Relaxed structures from a DFT study of B on Mg's site next to a vacancy of Mg in MgO (Fm-3m)

They can include metastable forms and reference structures, such as a clean host or a free molecule. Learned potentials proposed many of the starting structures, and made any amorphous part.

A periodic cell (BMg78O80, net moment 1 μB), relaxed in HSEsol:
159
Lattice="4.1752 8.3503 -8.3503 8.3503 8.3503 4.1752 8.3503 -8.3503 4.1752" pbc="T T T"
Mg 4.188 8.308 -8.301
O 6.409 6.272 -6.269
Mg 6.214 8.302 -6.271
Mg 8.347 10.43 -6.25
O 8.382 12.529 -6.241
B 3.562 5.652 -5.789
O 4.048 6.138 -4.522
Mg 6.282 6.254 -4.264
O 8.349 2.083 -4.175
Mg 10.453 2.087 -4.177
O 6.233 4.178 -4.18
Mg 8.361 4.174 -4.183
O 10.439 4.176 -4.175
Mg 12.521 4.173 -4.175
O 8.366 6.256 -4.169
Mg 10.44 6.258 -4.176
O 12.533 6.263 -4.169
O 6.231 8.323 -4.187
Mg 8.346 8.346 -4.181
O 10.448 8.334 -4.188
Mg 12.526 8.348 -4.167
O 8.353 10.44 -4.172
O 10.436 12.523 -4.193
Mg 12.548 12.606 -4.16
Mg 4.136 4.082 -4.091
Mg 10.435 10.405 -4.124
O 12.515 10.487 -4.142
O 8.399 -0.047 -2.085
Mg 10.521 0.024 -2.08
O 12.533 0.147 -2.092
O 2.096 2.078 -2.073
Mg 4.163 2.063 -2.073
O 6.266 2.078 -2.098
Mg 8.36 2.079 -2.096
O 10.424 2.108 -2.084
Mg 12.537 2.123 -2.097
O 14.633 2.108 -2.082
O 4.185 4.192 -2.071
Mg 6.266 4.174 -2.104
O 8.34 4.177 -2.098
Mg 10.435 4.179 -2.092
O 12.524 4.187 -2.087
Mg 14.617 4.175 -2.076
O 6.209 6.257 -2.139
Mg 8.34 6.264 -2.106
O 10.437 6.255 -2.087
Mg 12.527 6.26 -2.08
O 14.629 6.263 -2.073
Mg 16.712 6.264 -2.063
O 8.33 8.335 -2.1
Mg 10.425 8.321 -2.085
O 12.539 8.333 -2.087
Mg 6.256 8.352 -2.112
Mg 14.611 8.358 -2.077
O 16.7 8.354 -2.077
O 10.447 10.325 -2.102
Mg 12.457 10.407 -2.087
Mg 8.401 10.49 -2.094
O 14.566 10.483 -2.082
Mg 14.635 12.608 -2.08
O 12.486 12.824 -2.055
Mg 12.513 0.024 -0.085
Mg 10.421 10.492 -0.054
Mg 6.262 -2.099 -0.008
O 8.357 -2.09 -0.016
O 2.093 0.002 -0.002
Mg 4.169 -0.01 0.009
O 6.276 0.003 -0.002
Mg 8.356 0 -0.009
O 10.441 -0.025 0.001
Mg 2.08 2.072 0.014
O 4.186 2.092 0.004
Mg 6.264 2.073 -0.017
O 8.348 2.085 -0.005
Mg 10.436 2.096 0
O 12.513 2.106 0.012
Mg 14.606 2.084 -0.003
Mg 4.167 4.163 0.006
O 6.261 4.176 -0.035
Mg 8.357 4.174 -0.023
O 10.425 4.179 0.002
Mg 12.518 4.181 0.004
O 14.597 4.182 -0.009
Mg 6.264 6.276 -0.016
O 8.333 6.258 -0.02
Mg 10.436 6.266 -0.001
O 12.525 6.263 0
Mg 14.606 6.263 0.009
O 16.753 6.254 0.034
Mg 18.868 6.289 0.014
O 10.435 8.343 0
Mg 12.513 8.345 0.003
O 14.622 8.35 0.002
Mg 16.719 8.342 0.014
O 18.795 8.339 0.016
Mg 8.353 8.365 -0.017
O 12.522 10.44 -0.017
Mg 14.616 10.436 -0.011
O 10.45 -4.163 0.142
Mg 10.347 -2.124 0.089
Mg 16.669 4.171 0.053
O 12.512 -0.044 2.046
Mg 6.262 4.173 1.961
Mg 6.276 -4.185 2.076
O 8.343 -4.168 2.099
Mg 10.418 -4.197 2.125
Mg 4.211 -2.076 2.075
O 6.277 -2.086 2.081
Mg 8.336 -2.096 2.104
O 10.455 -2.073 2.112
O 4.2 0.019 2.09
Mg 6.267 0.003 2.088
O 8.355 0.005 2.093
Mg 10.438 0.011 2.092
O 6.271 2.115 2.104
Mg 8.347 2.097 2.1
O 10.427 2.091 2.095
Mg 12.518 2.084 2.082
O 14.592 2.071 2.079
O 8.32 4.167 2.081
Mg 10.435 4.189 2.095
O 12.511 4.174 2.093
Mg 14.581 4.164 2.092
O 16.589 4.184 2.072
O 6.254 6.237 2.083
Mg 16.674 6.194 2.086
O 19.085 6.226 2.12
Mg 8.36 6.28 2.06
O 10.443 6.261 2.071
Mg 12.512 6.268 2.096
O 14.601 6.272 2.082
Mg 14.617 8.339 2.084
O 8.342 8.362 2.065
Mg 10.426 8.353 2.085
O 12.528 8.355 2.085
Mg 12.514 -2.093 2.183
O 8.35 6.265 4.041
Mg 16.757 4.159 4.12
O 8.352 -6.245 4.163
O 10.448 -4.169 4.191
Mg 10.432 -2.082 4.202
O 12.526 -2.088 4.199
O 10.438 0.011 4.185
Mg 12.524 0.011 4.188
O 14.6 -0.008 4.166
Mg 10.426 2.107 4.193
O 12.514 2.082 4.173
Mg 14.619 2.093 4.163
O 16.7 2.091 4.164
O 10.422 4.182 4.193
Mg 12.523 4.185 4.181
O 14.607 4.172 4.177
Mg 10.392 6.278 4.226
O 12.543 6.264 4.161
Mg 14.626 0.007 6.265
Mg 12.526 2.096 6.264
O 14.612 2.079 6.26
Mg 16.708 2.085 6.261
O 12.543 4.162 6.266

A periodic cell (BMg78O80, charge -1), relaxed in HSEsol:
159
Lattice="4.1752 8.3503 -8.3503 8.3503 8.3503 4.1752 8.3503 -8.3503 4.1752" pbc="T T T"
Mg 4.178 8.293 -8.303
O 6.408 6.273 -6.266
Mg 6.217 8.304 -6.271
Mg 8.357 10.44 -6.25
B 3.564 5.652 -5.774
O 4.054 6.142 -4.502
Mg 6.283 6.255 -4.261
O 10.448 12.535 -4.315
O 8.35 2.081 -4.173
Mg 10.452 2.078 -4.177
O 6.237 4.177 -4.174
Mg 8.358 4.174 -4.181
O 10.437 4.175 -4.175
Mg 12.522 4.172 -4.174
O 8.367 6.257 -4.168
Mg 10.439 6.264 -4.175
O 12.531 6.264 -4.171
O 6.233 8.324 -4.185
O 10.448 8.339 -4.186
Mg 8.359 8.36 -4.18
Mg 12.515 8.361 -4.168
O 8.351 10.438 -4.17
Mg 12.46 12.602 -4.171
Mg 4.138 4.08 -4.086
Mg 10.44 10.514 -4.114
O 12.523 10.477 -4.142
O 8.398 -0.051 -2.084
Mg 10.523 0.008 -2.087
O 12.536 0.146 -2.092
O 2.095 2.076 -2.073
Mg 4.164 2.062 -2.069
O 6.267 2.078 -2.095
Mg 8.362 2.075 -2.094
O 10.426 2.104 -2.088
Mg 12.54 2.121 -2.098
O 14.631 2.103 -2.084
O 4.186 4.19 -2.068
Mg 6.267 4.173 -2.092
O 8.341 4.176 -2.097
Mg 10.436 4.178 -2.091
O 12.526 4.186 -2.091
Mg 14.632 4.174 -2.072
O 6.21 6.256 -2.139
Mg 8.341 6.266 -2.105
O 10.439 6.256 -2.09
Mg 12.53 6.261 -2.081
O 14.625 6.268 -2.076
Mg 16.719 6.255 -2.068
O 8.328 8.334 -2.099
Mg 10.424 8.33 -2.091
O 12.542 8.332 -2.084
Mg 6.258 8.355 -2.112
Mg 14.61 8.357 -2.077
O 16.693 8.359 -2.079
O 10.448 10.311 -2.082
Mg 12.448 10.41 -2.087
Mg 16.698 10.445 -2.086
Mg 8.41 10.5 -2.093
O 14.564 10.483 -2.078
Mg 14.62 12.609 -2.084
O 12.495 12.827 -2.031
Mg 12.516 0.025 -0.084
Mg 10.421 10.488 -0.056
Mg 6.26 -2.1 -0.008
O 8.356 -2.09 -0.012
O 2.091 0 -0.002
Mg 4.168 -0.011 0.01
O 6.274 -0.006 -0.009
Mg 8.354 0 -0.01
O 10.443 -0.025 0.002
Mg 2.08 2.071 0.014
O 4.18 2.086 -0.004
Mg 6.265 2.079 -0.002
O 8.354 2.077 -0.015
Mg 10.437 2.096 -0.002
O 12.515 2.106 0.01
Mg 14.619 2.097 -0.002
Mg 4.174 4.164 0.019
O 6.262 4.177 -0.02
Mg 8.353 4.173 -0.011
O 10.436 4.178 -0.01
Mg 12.523 4.18 0.003
O 14.6 4.181 -0.008
Mg 18.865 6.199 0.003
Mg 6.263 6.271 -0.004
O 8.339 6.263 -0.03
Mg 10.437 6.265 -0.002
O 12.528 6.262 -0.002
Mg 14.618 6.251 0.007
O 16.742 6.261 0.033
O 10.437 8.338 0.005
Mg 12.513 8.342 0.002
O 14.622 8.35 0.003
Mg 16.727 8.331 0.013
O 18.795 8.328 0.017
Mg 8.352 8.364 -0.019
O 12.526 10.439 -0.011
Mg 14.616 10.435 -0.008
O 10.451 -4.163 0.15
Mg 10.346 -2.123 0.09
Mg 16.777 4.176 0.062
O 12.511 -0.044 2.044
O 8.363 4.167 2.042
O 6.253 6.28 2.046
O 4.188 -4.189 2.094
Mg 6.272 -4.185 2.077
O 8.339 -4.168 2.099
Mg 10.418 -4.198 2.128
Mg 4.209 -2.074 2.076
O 6.275 -2.086 2.083
Mg 8.334 -2.094 2.105
O 10.452 -2.073 2.111
O 4.194 0.016 2.089
Mg 6.266 0.018 2.094
O 8.359 0.001 2.09
Mg 10.436 0.013 2.093
O 6.273 2.08 2.069
Mg 8.34 2.105 2.095
O 10.431 2.086 2.091
Mg 12.517 2.085 2.081
O 14.587 2.07 2.08
Mg 6.266 4.176 2.061
Mg 10.423 4.189 2.095
O 12.509 4.173 2.093
Mg 14.588 4.162 2.086
O 16.572 4.184 2.093
Mg 16.674 6.184 2.085
O 19.091 6.233 2.144
Mg 8.353 6.272 2.054
O 10.448 6.263 2.068
Mg 12.511 6.266 2.095
O 14.597 6.273 2.084
Mg 10.424 8.348 2.086
Mg 14.617 8.336 2.086
O 8.346 8.365 2.062
O 12.528 8.354 2.085
Mg 12.514 -2.093 2.178
O 8.355 6.269 4.035
Mg 16.753 4.158 4.117
O 8.35 -6.247 4.162
O 10.439 -4.169 4.183
Mg 10.431 -2.082 4.201
O 12.519 -2.081 4.189
O 10.436 0.012 4.184
Mg 12.523 0.011 4.187
O 14.598 0.001 4.156
Mg 10.416 2.115 4.192
O 12.509 2.083 4.174
Mg 14.617 2.092 4.162
O 16.697 2.09 4.169
O 10.412 4.181 4.195
Mg 12.516 4.185 4.181
O 14.597 4.171 4.186
Mg 10.378 6.267 4.225
O 12.539 6.263 4.163
O 12.522 -4.17 6.251
Mg 14.626 -0.007 6.266
O 14.609 2.077 6.262
Mg 16.706 2.081 6.261
